Relaxed point defects in Cu2SnSe2S (Cc)

Each is one defect in a periodic cell, named by the atoms that it adds and removes. Nearby atoms may have rearranged, and its site needn't be the most stable one. Unless it was free, the lattice is the bulk crystal's, which may come from another functional.

One S vacancy (Cu16S7Se16Sn8, charge -2), loosely relaxed in r2SCAN:
47
Lattice="5.7341 -5.9422 -6.4963 5.7341 5.9422 -6.4963 8.0098 -5.9422 6.4944" pbc="T T T"
Se 10.078 -1.062 -9.858
Sn 12.519 -1.133 -9.041
Cu 9.266 1.007 -8.921
Cu 8.948 -2.923 -8.762
Se 12.348 -4.832 -6.67
Se 8.873 0.826 -6.576
S 9.091 -2.914 -6.509
Se 12.479 -1.067 -6.465
Sn 7.874 -5.132 -6.371
Sn 14.763 -4.76 -5.872
Cu 7.97 -1.18 -5.661
Cu 7.787 2.818 -5.694
Cu 11.172 -2.98 -5.628
Cu 11.234 -6.387 -5.435
Se 8.001 -4.954 -3.454
S 4.439 -3.166 -3.463
Se 11.388 1.164 -3.446
S 7.96 2.844 -3.396
S 11.442 -3.073 -3.349
Se 7.707 -1.067 -3.267
Se 11.204 -6.976 -3.215
Se 14.861 -4.771 -3.224
Se 4.5 1.146 -3.207
Cu 6.6 -3.13 -3.094
Sn 10.219 -1.048 -2.753
Sn 13.671 -7.037 -2.557
Cu 10.29 -4.825 -2.556
Cu 6.849 1.071 -2.596
Cu 10.031 -8.991 -2.435
Cu 13.521 -2.899 -2.375
Sn 3.399 -1.18 -2.414
S 10.149 -8.713 -0.168
Se 13.252 -10.771 -0.139
Se 10.003 -4.886 -0.119
S 13.719 -2.793 -0.089
Se 10.236 -1.084 -0.056
Se 4 -1.849 0.025
Se 13.646 -7.103 0.08
Sn 5.679 -4.319 0.194
Sn 12.485 -4.78 0.639
Cu 9.072 -6.947 0.739
Cu 12.591 -1.022 0.7
Cu 12.171 -8.89 0.789
Cu 9.522 -2.966 1.136
Se 8.971 -6.951 3.171
S 9.122 -3.125 3.274
Cu 7.936 -4.93 3.983

One Se vacancy (Cu16S8Se15Sn8, charge -2), loosely relaxed in r2SCAN:
47
Lattice="5.7341 -5.9422 -6.4963 5.7341 5.9422 -6.4963 8.0098 -5.9422 6.4944" pbc="T T T"
Se 10.187 -1.036 -9.9
Cu 9.282 1.011 -9.049
Cu 8.925 -2.832 -8.916
Sn 12.485 -1.428 -8.54
Se 12.295 -4.909 -6.649
S 9.051 -2.842 -6.61
Se 9.035 1.037 -6.648
Sn 11.651 0.778 -6.018
Sn 14.74 -4.797 -5.894
Sn 7.862 -4.841 -5.759
Cu 8.072 -0.968 -5.78
Cu 7.808 2.895 -5.768
Cu 10.931 -3.331 -5.51
S 7.969 2.887 -3.509
Se 11.152 -6.927 -3.378
S 4.548 -3.098 -3.398
S 11.401 -3.018 -3.368
Se 7.727 -1.001 -3.371
Se 14.886 -4.787 -3.26
Se 4.51 1.208 -3.258
Se 7.884 -4.914 -3.175
Se 11.373 1.21 -3.242
Sn 13.601 -7.045 -2.664
Sn 3.32 -1.111 -2.682
Sn 10.175 -1.002 -2.666
Cu 10.262 -4.821 -2.613
Cu 6.893 1.157 -2.571
Cu 9.965 -8.852 -2.458
Cu 13.507 -2.944 -2.452
Cu 6.624 -2.952 -2.376
Se 13.472 -10.837 -0.153
S 10.238 -8.779 -0.182
Se 10.011 -4.874 -0.156
S 13.707 -2.853 -0.185
S 6.778 -2.853 -0.097
Se 13.702 -7.065 -0.01
Se 3.352 -1.141 -0.038
Se 10.264 -1.111 -0.014
Sn 12.47 -4.783 0.591
Cu 5.665 -1.077 0.717
Cu 12.654 -1.059 0.689
Cu 12.322 -8.931 0.821
Cu 9.564 -6.967 0.848
Cu 8.865 -2.956 0.819
Se 8.849 -6.921 3.095
S 9.11 -3.059 3.11
Cu 7.982 -4.827 3.919

One Sn vacancy (Cu16S8Se16Sn7, charge -4), loosely relaxed in r2SCAN:
47
Lattice="5.7341 -5.9422 -6.4963 5.7341 5.9422 -6.4963 8.0098 -5.9422 6.4944" pbc="T T T"
Se 10.079 -1.04 -9.842
Sn 12.565 -0.964 -9.161
Cu 9.223 1.068 -9.005
Cu 8.949 -2.919 -8.731
Se 12.279 -4.88 -6.601
Se 8.805 1.008 -6.61
S 9.053 -3.05 -6.52
Se 12.546 -1.129 -6.478
Sn 14.735 -4.835 -5.926
Sn 11.268 1.14 -5.898
Cu 8.083 -1.19 -5.807
Cu 11.09 -2.944 -5.659
Cu 7.836 3.067 -5.708
Se 7.955 -4.812 -3.463
Se 11.195 -6.96 -3.411
S 4.535 -3.078 -3.383
S 11.432 -3.101 -3.356
Se 7.718 -1.024 -3.375
S 7.949 2.893 -3.377
Se 14.822 -4.812 -3.26
Se 4.508 1.139 -3.252
Se 11.474 1.132 -3.233
Sn 10.17 -1.136 -2.664
Sn 13.624 -7.124 -2.621
Cu 10.212 -4.879 -2.625
Cu 6.887 1.081 -2.529
Cu 10.049 -8.892 -2.434
Cu 6.665 -3.057 -2.429
Cu 13.507 -2.914 -2.361
Sn 3.355 -1.149 -2.432
Se 10.076 -4.926 -0.16
Se 13.631 -10.865 -0.1
S 10.233 -8.799 -0.135
S 6.833 -2.858 -0.132
S 13.686 -2.763 -0.08
Se 13.696 -7.217 0.011
Se 10.256 -1.177 -0.002
Se 3.308 -0.903 0.05
Sn 12.555 -4.844 0.591
Cu 5.63 -1.09 0.611
Cu 9.178 -6.985 0.701
Cu 12.616 -0.923 0.708
Cu 12.348 -9.123 0.787
Cu 8.921 -3.031 0.84
Se 8.964 -6.967 3.124
S 9.173 -3.109 3.121
Cu 8.112 -4.876 4.056

One Sn vacancy (Cu16S8Se16Sn7, charge -3, atomic moments summing to 0.9 μB), loosely relaxed in r2SCAN:
47
Lattice="5.7341 -5.9422 -6.4963 5.7341 5.9422 -6.4963 8.0098 -5.9422 6.4944" pbc="T T T"
Se 10.076 -1.036 -9.842
Sn 12.572 -0.962 -9.185
Cu 9.217 1.069 -9.008
Cu 8.946 -2.914 -8.748
Se 12.299 -4.892 -6.6
Se 8.836 1.014 -6.605
S 9.05 -3.029 -6.532
Se 12.555 -1.125 -6.504
Sn 14.747 -4.827 -5.912
Sn 11.289 1.13 -5.891
Cu 8.087 -1.182 -5.798
Cu 11.093 -2.948 -5.7
Cu 7.833 3.06 -5.71
Se 7.953 -4.788 -3.457
Se 11.193 -6.962 -3.405
S 4.532 -3.075 -3.383
S 11.418 -3.109 -3.386
Se 7.733 -1.015 -3.376
S 7.952 2.891 -3.379
Se 14.824 -4.812 -3.246
Se 4.511 1.138 -3.25
Se 11.451 1.13 -3.223
Sn 10.179 -1.146 -2.655
Sn 13.62 -7.118 -2.618
Cu 10.215 -4.878 -2.617
Cu 6.883 1.086 -2.528
Cu 10.045 -8.885 -2.422
Cu 6.663 -3.034 -2.43
Cu 13.489 -2.918 -2.377
Sn 3.35 -1.145 -2.43
Se 10.072 -4.93 -0.163
Se 13.644 -10.879 -0.09
S 10.248 -8.794 -0.124
S 6.829 -2.859 -0.127
S 13.685 -2.771 -0.091
Se 13.699 -7.197 0.014
Se 10.251 -1.18 0.008
Se 3.308 -0.906 0.052
Sn 12.545 -4.837 0.595
Cu 5.631 -1.089 0.624
Cu 9.177 -6.986 0.706
Cu 12.611 -0.925 0.706
Cu 12.364 -9.142 0.781
Cu 8.917 -3.045 0.847
Se 8.955 -6.974 3.125
S 9.153 -3.127 3.141
Cu 8.088 -4.9 4.051

One interstitial S atom (Cu16S9Se16Sn8, charge -2), loosely relaxed in r2SCAN:
49
Lattice="5.7341 -5.9422 -6.4963 5.7341 5.9422 -6.4963 8.0098 -5.9422 6.4944" pbc="T T T"
S 11.531 0.162 -11.497
Se 9.82 -1.309 -9.539
Sn 12.425 -0.897 -9.403
Cu 9.101 0.948 -9.04
Cu 8.646 -3.134 -8.644
Se 12.351 -4.892 -6.557
Se 12.585 -1.078 -6.603
Se 8.889 1.058 -6.608
S 9.122 -2.768 -6.44
Se 5.601 -0.824 -6.162
Sn 11.34 1.111 -5.943
Sn 7.795 -4.721 -5.827
Sn 14.766 -4.841 -5.735
Cu 11.274 -2.899 -5.687
Cu 8.011 -0.96 -5.686
Cu 7.819 2.994 -5.643
S 11.502 -3.032 -3.397
S 7.932 2.955 -3.358
Se 11.319 -7.025 -3.323
S 4.537 -3.233 -3.344
Se 7.752 -0.941 -3.275
Se 11.391 1.164 -3.314
Se 14.752 -5.022 -3.14
Se 8.28 -4.694 -3.111
Se 4.51 1.154 -2.999
Sn 10.22 -1.101 -2.655
Sn 3.387 -1.212 -2.592
Cu 10.596 -4.891 -2.535
Cu 6.661 -2.98 -2.471
Cu 6.912 1.167 -2.465
Cu 10.014 -8.834 -2.399
Cu 13.541 -3.047 -2.406
Sn 13.659 -7.536 -2.313
Se 13.594 -9.768 -0.787
Se 10.103 -4.95 -0.164
S 13.767 -2.866 -0.153
S 6.769 -2.829 -0.18
S 10.194 -8.821 -0.104
Se 3.402 -1.081 0.03
Se 10.282 -1.12 -0.033
Cu 8.891 -3.011 0.546
Cu 9.159 -6.988 0.693
Cu 5.748 -1.039 0.757
Cu 12.225 -8.728 0.942
Sn 12.396 -4.572 0.861
Cu 12.399 -1.504 1.041
S 9.228 -3.152 2.77
Se 8.952 -7.078 3.11
Cu 8.121 -4.941 3.587

One interstitial Se atom (Cu16S8Se17Sn8, charge -2), loosely relaxed in r2SCAN:
49
Lattice="5.7341 -5.9422 -6.4963 5.7341 5.9422 -6.4963 8.0098 -5.9422 6.4944" pbc="T T T"
Se 10.025 -1.084 -9.941
Sn 12.596 -0.942 -9.747
Cu 9.241 1.047 -9.182
Cu 8.927 -2.944 -8.816
Se 8.883 0.913 -6.784
Se 12.569 -1.129 -6.743
Se 12.367 -4.883 -6.601
S 9.287 -2.912 -6.611
Se 7.095 -6.138 -6.228
Sn 11.311 1.004 -6.028
Sn 14.819 -4.809 -5.949
Cu 8.108 -1.098 -5.807
Cu 11.334 -2.901 -5.67
Cu 7.798 2.735 -5.708
Sn 7.3 -3.7 -5.268
Se 11.242 -6.966 -3.35
S 4.57 -3.061 -3.41
S 11.5 -3.036 -3.409
Se 7.736 -0.959 -3.373
Se 11.343 1.125 -3.389
S 8.007 2.83 -3.437
Se 14.866 -4.765 -3.302
Se 4.537 1.125 -3.133
Se 8.183 -4.676 -2.859
Sn 13.695 -7.069 -2.699
Sn 10.184 -1.131 -2.661
Cu 10.574 -4.853 -2.528
Cu 6.899 1.123 -2.514
Cu 10.047 -8.882 -2.428
Cu 13.524 -2.921 -2.367
Sn 3.355 -1.173 -2.449
Cu 6.595 -2.883 -2.295
Se 12.836 -11.072 -0.325
S 10.236 -8.734 -0.157
Se 13.708 -7.082 -0.079
Se 10.096 -4.979 -0.143
S 13.644 -2.985 -0.092
S 6.849 -2.92 -0.025
Se 9.975 -1.326 -0.035
Se 3.723 -1.432 0.059
Cu 9.068 -6.994 0.683
Sn 12.467 -4.914 0.733
Cu 12.226 -1.344 0.672
Cu 12.349 -9.019 0.777
Cu 5.968 -1.026 0.794
Cu 8.858 -3.259 0.963
Se 8.948 -6.982 3.114
S 9.153 -3.183 3.207
Cu 7.953 -4.94 3.902

One interstitial Se atom (Cu16S8Se17Sn8, charge -1, atomic moments summing to 0.8 μB), loosely relaxed in r2SCAN:
49
Lattice="5.7341 -5.9422 -6.4963 5.7341 5.9422 -6.4963 8.0098 -5.9422 6.4944" pbc="T T T"
Se 10.017 -1.089 -9.959
Sn 12.58 -0.969 -9.717
Cu 9.228 1.022 -9.155
Cu 8.926 -2.943 -8.823
Se 12.599 -1.107 -6.767
Se 8.881 0.889 -6.761
Se 12.374 -4.878 -6.621
S 9.328 -2.876 -6.62
Se 7.106 -6.17 -6.236
Sn 11.309 1.016 -6.019
Sn 14.82 -4.826 -5.939
Cu 8.088 -1.123 -5.774
Cu 11.395 -2.877 -5.683
Cu 7.835 2.746 -5.715
Sn 7.362 -3.751 -5.375
S 4.573 -3.09 -3.381
S 11.489 -3.036 -3.412
Se 7.721 -0.979 -3.364
Se 11.339 1.13 -3.385
S 8.021 2.827 -3.436
Se 11.202 -6.939 -3.339
Se 14.863 -4.783 -3.296
Se 4.527 1.116 -3.173
Se 8.126 -4.624 -2.965
Sn 13.654 -7.06 -2.689
Sn 10.184 -1.126 -2.66
Cu 10.512 -4.815 -2.497
Sn 3.349 -1.181 -2.481
Cu 6.89 1.122 -2.532
Cu 10.053 -8.879 -2.396
Cu 13.524 -2.93 -2.382
Cu 6.583 -2.873 -2.271
Se 12.833 -11.074 -0.319
S 10.28 -8.766 -0.124
Se 13.687 -7.052 -0.055
Se 10.061 -4.967 -0.118
S 13.666 -2.988 -0.111
S 6.839 -2.903 -0.009
Se 3.722 -1.419 0.033
Se 9.977 -1.335 -0.032
Cu 9.1 -7.029 0.679
Sn 12.442 -4.884 0.71
Cu 12.246 -1.365 0.652
Cu 12.452 -9.037 0.815
Cu 5.95 -0.999 0.807
Cu 8.843 -3.238 0.994
Se 8.937 -6.985 3.113
S 9.132 -3.165 3.237
Cu 7.948 -4.943 3.909

One interstitial Sn atom (Cu16S8Se16Sn9, charge +2), relaxed in r2SCAN:
49
Lattice="5.7341 -5.9422 -6.4963 5.7341 5.9422 -6.4963 8.0098 -5.9422 6.4944" pbc="T T T"
Se 10.024 -1.006 -9.903
Cu 8.903 -2.94 -9.058
Sn 12.454 -1.197 -9.145
Cu 9.207 1.058 -9.03
Se 12.505 -5.056 -6.899
Cu 11.123 -3.01 -6.879
S 8.894 -2.792 -6.816
Se 8.866 1.023 -6.645
Se 12.56 -1.17 -6.492
S 5.718 3.083 -6.476
Sn 7.78 -4.846 -5.927
Sn 11.277 1.081 -5.867
Sn 14.839 -4.809 -5.822
Cu 7.978 -1.009 -5.814
Cu 7.809 2.912 -5.627
Sn 10.669 -4.502 -4.778
S 4.529 -3.11 -3.381
Se 7.739 -1.171 -3.431
S 8.042 2.835 -3.375
Se 11.2 -7.042 -3.283
Se 4.531 1.099 -3.253
Se 7.854 -4.841 -3.193
Se 14.849 -4.8 -3.202
Se 11.42 1.082 -3.236
Cu 6.939 0.987 -2.881
S 11.504 -3.133 -2.777
Sn 13.674 -7.084 -2.575
Sn 3.304 -1.156 -2.646
Sn 10.134 -1.105 -2.564
Cu 10.065 -9.005 -2.36
Cu 6.543 -2.979 -2.339
Cu 10.18 -5.039 -2.232
Cu 13.689 -2.944 -2.219
Se 13.361 -10.872 -0.133
S 10.261 -8.793 -0.114
S 6.774 -2.891 -0.087
Se 13.645 -7.084 0.04
Se 3.352 -1.171 -0.009
Se 9.937 -4.973 0.093
Se 10.214 -1.165 0.062
Sn 12.429 -4.814 0.623
Cu 5.727 -1.058 0.73
Cu 12.567 -1.077 0.708
Cu 9.172 -7.105 0.829
Cu 12.317 -8.944 0.854
Cu 8.835 -2.979 0.86
S 9.066 -3.114 3.109
Se 8.86 -6.979 3.192
Cu 8.039 -4.881 3.995

Cu in place of one S atom (Cu17S7Se16Sn8, charge -1), relaxed in r2SCAN:
48
Lattice="5.7341 -5.9422 -6.4963 5.7341 5.9422 -6.4963 8.0098 -5.9422 6.4944" pbc="T T T"
Se 10.038 -1.064 -9.877
Sn 12.44 -1.215 -8.962
Cu 9.171 1.001 -8.958
Cu 8.892 -2.974 -8.892
Se 12.333 -4.965 -6.578
S 9.091 -2.88 -6.601
Se 9.18 1.104 -6.564
Se 5.762 -1.098 -6.427
Se 12.449 -1.106 -6.429
Sn 7.824 -4.875 -5.904
Sn 14.778 -4.789 -5.833
Cu 8.209 -0.961 -5.848
Cu 7.837 2.842 -5.687
Cu 11.161 -2.993 -5.649
Se 11.489 1.268 -3.473
S 4.471 -3.153 -3.41
S 11.408 -3.147 -3.369
S 7.982 2.856 -3.36
Se 11.188 -6.957 -3.327
Se 7.779 -1.062 -3.279
Se 7.928 -4.896 -3.218
Se 14.853 -4.803 -3.183
Se 4.522 1.107 -3.201
Sn 10.361 -0.99 -2.81
Sn 13.631 -7.067 -2.569
Cu 6.531 -3.042 -2.601
Sn 3.313 -1.165 -2.583
Cu 10.296 -4.874 -2.465
Cu 6.914 1.073 -2.502
Cu 10.099 -8.942 -2.417
Cu 13.445 -2.928 -2.347
Cu 7.511 -1.639 -0.802
Se 13.352 -10.929 -0.171
S 10.273 -8.789 -0.133
Se 9.869 -4.917 -0.069
S 13.72 -2.905 -0.079
Se 10.135 -1.181 -0.056
Se 3.466 -1.191 0.053
Sn 6.193 -3.961 0.18
Sn 12.385 -4.819 0.634
Cu 9.048 -7.087 0.674
Cu 12.585 -1.126 0.701
Cu 12.375 -8.951 0.781
Cu 5.799 -1.206 0.783
Cu 8.76 -2.969 0.899
Se 8.895 -7.003 3.133
S 9.074 -3.112 3.153
Cu 7.976 -4.919 3.94

Cu in place of one S atom (Cu17S7Se16Sn8, charge -3, atomic moments summing to 1.5 μB), loosely relaxed in r2SCAN:
48
Lattice="5.7341 -5.9422 -6.4963 5.7341 5.9422 -6.4963 8.0098 -5.9422 6.4944" pbc="T T T"
Se 10.057 -1.065 -9.861
Sn 12.456 -1.212 -8.967
Cu 9.145 0.99 -8.948
Cu 8.97 -2.986 -8.844
Se 12.39 -4.946 -6.588
S 9.145 -2.879 -6.561
Se 9.2 1.11 -6.565
Se 12.45 -1.099 -6.438
Se 5.834 -1.098 -6.303
Sn 7.813 -4.888 -5.926
Sn 14.833 -4.768 -5.8
Cu 8.247 -0.947 -5.84
Cu 7.851 2.86 -5.699
Cu 11.203 -2.995 -5.607
Se 10.952 -6.88 -3.438
S 4.424 -3.157 -3.415
S 7.941 2.82 -3.373
S 11.402 -3.164 -3.344
Se 7.772 -1.128 -3.254
Se 7.832 -4.852 -3.22
Se 14.861 -4.828 -3.21
Se 4.529 1.076 -3.209
Sn 10.423 -0.921 -2.762
Sn 13.497 -7.159 -2.569
Sn 3.252 -1.174 -2.599
Cu 10.099 -8.937 -2.504
Cu 10.181 -4.828 -2.461
Cu 6.445 -3.015 -2.495
Cu 6.916 1.019 -2.524
Cu 13.449 -2.977 -2.356
Cu 7.646 -1.638 -0.808
Se 13.293 -10.944 -0.177
S 10.296 -8.78 -0.206
Se 9.838 -4.895 -0.058
S 13.719 -2.932 -0.084
Se 3.524 -1.199 0.013
Sn 6.249 -3.884 0.126
Se 10.109 -1.199 0.081
Sn 12.398 -4.878 0.615
Cu 9.065 -7.098 0.652
Cu 5.88 -1.191 0.748
Cu 12.601 -1.156 0.709
Cu 12.39 -8.914 0.776
Cu 8.756 -2.975 0.994
Se 5.806 -4.561 2.822
Se 8.835 -7.001 3.115
S 9.176 -3.172 3.214
Cu 7.91 -4.895 3.941

Cu in place of one S atom (Cu17S7Se16Sn8, charge -2, atomic moments summing to 0.8 μB), loosely relaxed in r2SCAN:
48
Lattice="5.7341 -5.9422 -6.4963 5.7341 5.9422 -6.4963 8.0098 -5.9422 6.4944" pbc="T T T"
Se 10.066 -1.075 -9.871
Sn 12.469 -1.237 -8.971
Cu 9.162 0.987 -8.976
Cu 8.926 -2.974 -8.862
Se 12.354 -4.969 -6.579
S 9.121 -2.888 -6.575
Se 9.195 1.108 -6.588
Se 5.793 -1.095 -6.417
Se 12.441 -1.127 -6.444
Sn 7.819 -4.898 -5.958
Cu 8.216 -0.953 -5.884
Sn 14.798 -4.792 -5.811
Cu 7.869 2.844 -5.677
Cu 11.174 -3 -5.601
Se 11.537 1.318 -3.706
S 4.458 -3.17 -3.433
S 8 2.819 -3.359
Se 11.189 -6.891 -3.268
Se 7.914 -4.919 -3.284
S 11.401 -3.129 -3.335
Se 7.759 -1.125 -3.285
Se 14.84 -4.791 -3.165
Se 4.525 1.103 -3.209
Sn 10.389 -0.914 -2.733
Cu 6.51 -3.091 -2.569
Sn 3.332 -1.167 -2.598
Cu 10.163 -8.97 -2.493
Sn 13.634 -7.069 -2.543
Cu 6.916 1.027 -2.526
Cu 10.233 -4.815 -2.403
Cu 13.436 -2.909 -2.331
Cu 7.525 -1.614 -0.837
Se 13.318 -10.957 -0.176
S 10.281 -8.801 -0.181
S 13.742 -2.934 -0.066
Se 9.682 -4.851 -0.044
Se 3.524 -1.195 0.035
Sn 6.24 -3.916 0.09
Se 10.11 -1.2 0.111
Cu 9.054 -7.099 0.641
Sn 12.295 -4.818 0.589
Cu 12.586 -1.168 0.696
Cu 12.381 -8.933 0.761
Cu 5.86 -1.203 0.835
Cu 8.664 -2.888 1.003
Se 8.906 -6.999 3.122
S 9.086 -3.126 3.241
Cu 7.9 -4.934 3.932

Cu in place of one S atom (Cu17S7Se16Sn8, charge -4, atomic moments summing to 0.8 μB), loosely relaxed in r2SCAN:
48
Lattice="5.7341 -5.9422 -6.4963 5.7341 5.9422 -6.4963 8.0098 -5.9422 6.4944" pbc="T T T"
Se 10.051 -1.058 -9.857
Sn 12.448 -1.194 -8.987
Cu 9.068 -3.034 -8.852
Cu 9.078 0.986 -8.941
Se 12.444 -4.937 -6.572
S 9.188 -2.903 -6.571
Se 9.238 1.145 -6.563
Se 12.438 -1.118 -6.454
Se 5.955 -1.136 -6.282
Sn 7.818 -4.866 -5.893
Cu 8.346 -0.935 -5.891
Sn 14.875 -4.766 -5.731
Cu 7.87 2.887 -5.698
Cu 11.227 -3.017 -5.588
Se 10.641 -6.792 -3.604
S 4.362 -3.142 -3.398
S 7.884 2.794 -3.372
S 11.413 -3.162 -3.324
Se 7.815 -1.135 -3.255
Se 14.782 -4.98 -3.177
Se 7.731 -4.769 -3.199
Se 4.562 1.013 -3.239
Sn 10.472 -0.888 -2.782
Sn 13.271 -7.403 -2.552
Sn 3.175 -1.156 -2.585
Cu 10.045 -8.857 -2.509
Cu 10.091 -4.759 -2.47
Cu 6.376 -2.923 -2.456
Cu 6.933 0.975 -2.498
Cu 13.482 -3.034 -2.344
Cu 7.717 -1.614 -0.825
Se 13.323 -10.961 -0.179
S 10.317 -8.772 -0.21
Se 9.758 -4.861 -0.079
S 13.732 -2.977 -0.07
Se 3.534 -1.142 0.035
Sn 6.332 -3.85 0.145
Se 10.155 -1.182 0.053
Cu 9.054 -7.098 0.612
Sn 12.406 -4.975 0.572
Cu 12.641 -1.187 0.731
Cu 12.424 -8.902 0.784
Cu 5.982 -1.182 0.771
Cu 8.786 -2.916 1.029
Se 5.825 -4.446 2.843
Se 8.773 -7.03 3.072
S 9.28 -3.196 3.219
Cu 7.941 -4.886 3.931

Cu in place of one Se atom (Cu17S8Se15Sn8, charge +1), loosely relaxed in r2SCAN:
48
Lattice="5.7341 -5.9422 -6.4963 5.7341 5.9422 -6.4963 8.0098 -5.9422 6.4944" pbc="T T T"
Se 10.093 -1.016 -9.87
Sn 12.528 -1.134 -9.137
Cu 9.217 1.061 -9.027
Cu 9.008 -2.97 -8.903
Se 12.281 -4.917 -6.663
S 9.14 -2.784 -6.631
Se 8.883 1.048 -6.628
Se 12.628 -1.089 -6.473
Sn 14.726 -4.807 -5.884
Sn 8.018 -4.809 -5.846
Cu 8.024 -1.024 -5.775
Sn 11.312 1.135 -5.827
Cu 11.198 -2.996 -5.656
Cu 7.651 2.889 -5.671
Se 11.236 -6.987 -3.375
S 4.566 -3.108 -3.395
S 11.475 -3.06 -3.37
Se 7.749 -1.011 -3.375
Se 4.52 1.138 -3.384
S 7.991 2.837 -3.389
Se 14.866 -4.779 -3.257
Se 11.453 1.144 -3.197
Se 8.068 -4.775 -3.087
Cu 10.425 -4.878 -2.699
Sn 13.681 -7.051 -2.585
Sn 3.407 -1.104 -2.623
Sn 10.186 -1.117 -2.631
Cu 6.869 1.079 -2.576
Cu 10.052 -8.889 -2.42
Cu 6.6 -2.913 -2.418
Cu 13.54 -2.914 -2.382
Cu 9.458 -4.966 -0.396
Se 13.582 -10.88 -0.089
S 10.34 -8.856 -0.148
S 13.574 -3.008 -0.125
S 6.91 -2.912 -0.133
Se 13.635 -6.956 0.002
Se 3.403 -1.223 0.025
Se 10.337 -1.083 0.002
Sn 11.941 -4.826 0.415
Cu 5.796 -1.097 0.684
Cu 12.71 -1.105 0.714
Cu 12.446 -8.942 0.8
Cu 9.137 -7.234 0.812
Cu 8.867 -2.791 0.924
Se 8.962 -6.932 3.142
S 9.173 -3.093 3.142
Cu 8.077 -4.86 3.999

Cu in place of one Se atom (Cu17S8Se15Sn8, charge -1), loosely relaxed in r2SCAN:
48
Lattice="5.7341 -5.9422 -6.4963 5.7341 5.9422 -6.4963 8.0098 -5.9422 6.4944" pbc="T T T"
Se 10.217 -1.029 -9.787
Cu 9.264 1.03 -8.993
Cu 8.931 -2.843 -8.869
Sn 12.52 -1.446 -8.528
Se 12.316 -4.957 -6.622
S 9.088 -2.857 -6.568
Se 8.98 1.047 -6.591
Sn 14.755 -4.799 -5.855
Cu 12.775 -1.259 -5.926
Cu 8.067 -1.003 -5.756
Sn 11.499 0.942 -5.825
Sn 7.897 -4.862 -5.725
Cu 7.787 2.936 -5.714
Cu 11.1 -3.187 -5.586
Se 11.13 -6.897 -3.364
S 4.541 -3.088 -3.356
S 11.409 -2.998 -3.387
Se 7.737 -1.023 -3.351
S 7.945 2.854 -3.448
Se 14.878 -4.792 -3.217
Se 4.487 1.177 -3.238
Se 7.858 -4.933 -3.118
Se 11.315 1.289 -3.131
Sn 3.188 -1.128 -2.734
Sn 13.595 -7.059 -2.647
Cu 10.24 -4.77 -2.623
Sn 10.181 -0.992 -2.61
Cu 6.867 1.105 -2.541
Cu 9.927 -8.775 -2.387
Cu 6.623 -2.943 -2.361
Cu 13.5 -2.94 -2.39
Se 13.519 -10.852 -0.155
Se 10.055 -4.84 -0.165
S 10.323 -8.821 -0.144
S 6.779 -2.855 -0.075
S 13.696 -2.807 -0.139
Se 3.355 -1.151 -0.053
Se 13.713 -7.07 0.006
Se 10.284 -1.113 0.047
Sn 12.503 -4.777 0.619
Cu 9.518 -6.971 0.698
Cu 5.65 -1.097 0.75
Cu 12.669 -1.014 0.788
Cu 12.399 -8.958 0.864
Cu 8.868 -2.963 0.85
Se 8.64 -6.936 2.905
S 9.122 -3.067 3.136
Cu 7.956 -4.839 3.898

Cu in place of one Se atom (Cu17S8Se15Sn8, charge -3), loosely relaxed in r2SCAN:
48
Lattice="5.7341 -5.9422 -6.4963 5.7341 5.9422 -6.4963 8.0098 -5.9422 6.4944" pbc="T T T"
Se 10.146 -1.002 -9.837
Cu 9.256 1.124 -9.04
Cu 8.978 -2.932 -8.904
Sn 12.444 -1.386 -8.615
Se 12.367 -4.865 -6.648
S 9.111 -2.855 -6.6
Se 8.915 1.107 -6.637
Cu 12.725 -1.181 -6.104
Sn 11.474 1.035 -5.996
Sn 14.8 -4.775 -5.884
Sn 7.952 -4.915 -5.783
Cu 8.102 -0.991 -5.784
Cu 7.784 3.028 -5.743
Cu 11.08 -3.185 -5.538
Se 13.745 -1.093 -3.988
S 7.961 2.94 -3.469
Se 11.222 -6.959 -3.372
S 4.655 -3.072 -3.423
Se 7.749 -1.003 -3.37
S 11.205 -3.218 -3.28
Se 4.598 1.137 -3.279
Se 7.84 -4.954 -3.156
Se 14.877 -4.743 -3.241
Se 11.209 1.294 -3.234
Sn 3.026 -1.201 -2.878
Sn 13.684 -7.077 -2.662
Sn 10.19 -1.055 -2.674
Cu 6.94 1.148 -2.564
Cu 10.173 -5.022 -2.462
Cu 13.365 -2.955 -2.489
Cu 9.931 -8.767 -2.372
Cu 6.655 -2.922 -2.337
Se 13.592 -10.909 -0.3
S 10.436 -8.84 -0.155
S 13.705 -2.781 -0.229
S 6.85 -2.753 -0.076
Se 13.754 -7.061 -0.022
Se 10.085 -4.917 -0.048
Se 3.454 -1.113 -0.035
Se 10.298 -1.109 0.006
Sn 12.566 -4.753 0.645
Cu 5.732 -0.981 0.726
Cu 12.683 -0.999 0.744
Cu 12.55 -9.024 0.799
Cu 9.616 -7.073 0.815
Cu 8.924 -2.959 0.86
S 9.143 -3.153 3.137
Cu 7.843 -4.912 3.698
